Relaxed point defects in CuBSe2 (I-42d)

Each is one defect in a periodic cell, named by the atoms that it adds and removes. Nearby atoms may have rearranged, and its site needn't be the most stable one. Unless it was free, the lattice is the bulk crystal's, which may come from another functional.

One interstitial H atom (B12Cu12HSe24, charge +1), loosely relaxed in r2SCAN:
49
Lattice="-7.9309 2.6436 -4.8358 -2.6436 7.9309 4.8358 2.6436 7.9309 -4.8358" pbc="T T T"
Cu -5.278 7.931 -7.261
B -2.565 10.504 -7.194
Cu -5.663 13.498 -6.876
Se -6.582 6.365 -6.044
Se -3.925 9.457 -6.03
Se -6.584 11.571 -6.035
B -5.21 5.335 -4.912
Cu -7.85 13.223 -4.888
Cu -2.586 7.911 -4.817
Cu -7.871 7.957 -4.841
B -5.233 10.549 -4.829
Se -6.221 3.824 -3.735
Se -4.187 6.605 -3.629
Se 1.085 6.591 -3.631
Se -6.33 9.256 -3.616
Se -1.042 9.259 -3.619
Se -4.182 11.904 -3.639
Se -6.338 14.55 -3.623
H -6.908 4.819 -2.768
Cu -2.625 5.279 -2.438
B -5.262 7.932 -2.444
B 0.001 7.9 -2.446
Cu -7.918 10.595 -2.433
Cu -2.632 10.577 -2.428
B -5.251 13.222 -2.439
Cu -2.616 15.86 -2.389
Se -1.289 1.574 -1.21
Se -3.93 3.72 -1.197
Se -1.31 6.839 -1.223
Se -6.564 6.874 -1.17
Se -9.218 9.027 -1.21
Se -3.936 9.002 -1.22
Se -6.563 12.138 -1.231
Se -1.289 12.139 -1.228
Se -3.929 14.284 -1.209
B -2.616 2.64 -0.006
Cu -5.24 5.287 0.02
B -2.614 7.938 -0.023
B -7.916 7.954 0.015
Cu -5.233 10.574 -0.003
B -2.615 13.198 -0.024
Cu -0.019 15.835 -0.013
Se -1.576 4.04 1.166
Se -3.703 6.645 1.208
Se -6.8 9.253 1.216
Se -1.529 9.27 1.178
Se -3.687 11.893 1.206
B -2.648 5.326 2.399
B -2.609 10.568 2.39

One interstitial H atom (B12Cu12HSe24, charge -1), loosely relaxed in r2SCAN:
49
Lattice="-7.9309 2.6436 -4.8358 -2.6436 7.9309 4.8358 2.6436 7.9309 -4.8358" pbc="T T T"
Cu -5.213 7.944 -7.325
B -3.107 11.252 -6.694
Se -6.569 6.374 -6.114
Se -6.59 11.624 -6.061
H -3.735 12.037 -6.078
Se -3.971 9.53 -6.015
B -5.297 5.28 -4.877
Cu -7.876 7.901 -4.863
Cu -2.603 7.933 -4.879
B -5.33 10.501 -4.805
Cu -7.893 13.2 -4.845
Cu -2.617 13.243 -4.705
Se -6.383 3.952 -3.752
Se -4.194 6.601 -3.683
Se 1.08 6.577 -3.657
Se -1.043 9.23 -3.65
Se -6.317 14.487 -3.651
Se -6.384 9.217 -3.582
Se -4.24 11.852 -3.58
Cu -7.964 5.271 -2.551
Cu -2.609 5.293 -2.489
B -5.266 7.872 -2.435
B 0.023 7.905 -2.441
Cu -2.624 10.539 -2.437
Cu -7.952 10.56 -2.379
B -5.287 13.18 -2.41
Se -6.568 6.75 -1.285
Se -1.296 1.525 -1.244
Se -3.855 3.774 -1.173
Se -1.29 6.817 -1.237
Se -9.205 8.909 -1.222
Se -3.932 8.961 -1.227
Se -6.595 12.11 -1.195
Se -1.293 12.106 -1.24
Se -3.926 14.276 -1.238
Cu 0.017 15.762 -0.063
B -2.605 2.609 -0.037
B -7.805 7.838 -0.046
B -2.612 7.9 -0.03
Cu -5.334 10.442 0.028
B -2.637 13.176 -0.044
Se -1.551 3.959 1.156
Se -3.667 6.624 1.236
Se -6.928 9.156 1.156
Se -1.538 9.235 1.186
Se -3.718 11.842 1.156
Cu -5.315 7.954 2.314
B -2.612 5.263 2.381
B -2.631 10.553 2.38

One interstitial H atom (B12Cu12HSe24, atomic moments summing to 0.8 μB), loosely relaxed in r2SCAN:
49
Lattice="-7.9309 2.6436 -4.8358 -2.6436 7.9309 4.8358 2.6436 7.9309 -4.8358" pbc="T T T"
Cu -5.212 7.955 -7.322
B -3.092 11.25 -6.681
Se -6.566 6.379 -6.113
H -3.714 12.059 -6.076
Se -3.968 9.538 -6.006
Se -6.61 11.611 -6.041
B -5.292 5.287 -4.874
Cu -7.884 7.899 -4.864
Cu -2.617 7.928 -4.877
B -5.335 10.501 -4.794
Cu -7.914 13.198 -4.839
Cu -2.617 13.239 -4.763
Se -6.349 3.922 -3.751
Se -4.197 6.599 -3.674
Se 1.08 6.582 -3.65
Se -6.33 14.494 -3.655
Se -6.39 9.214 -3.584
Se -1.05 9.228 -3.65
Se -4.239 11.853 -3.584
Cu -7.967 5.209 -2.529
Cu -2.6 5.29 -2.502
B -5.267 7.882 -2.439
B 0.013 7.904 -2.437
Cu -2.625 10.543 -2.442
Cu -7.954 10.562 -2.385
B -5.291 13.184 -2.42
Se -6.584 6.759 -1.3
Se -1.306 1.551 -1.243
Se -3.838 3.777 -1.179
Se -1.293 6.811 -1.239
Se -9.221 8.932 -1.215
Se -3.929 8.971 -1.235
Se -6.598 12.112 -1.202
Se -1.3 12.103 -1.24
Se -3.938 14.282 -1.244
Cu -0.01 15.786 -0.062
B -2.607 2.614 -0.005
B -7.825 7.842 -0.044
B -2.611 7.898 -0.044
Cu -5.335 10.45 0.009
B -2.63 13.188 -0.044
Se -3.717 11.849 1.142
Se -1.541 3.952 1.171
Se -3.661 6.601 1.21
Se -6.878 9.133 1.153
Se -1.552 9.228 1.193
B -2.61 5.248 2.394
Cu -5.261 7.934 2.351
B -2.625 10.566 2.379
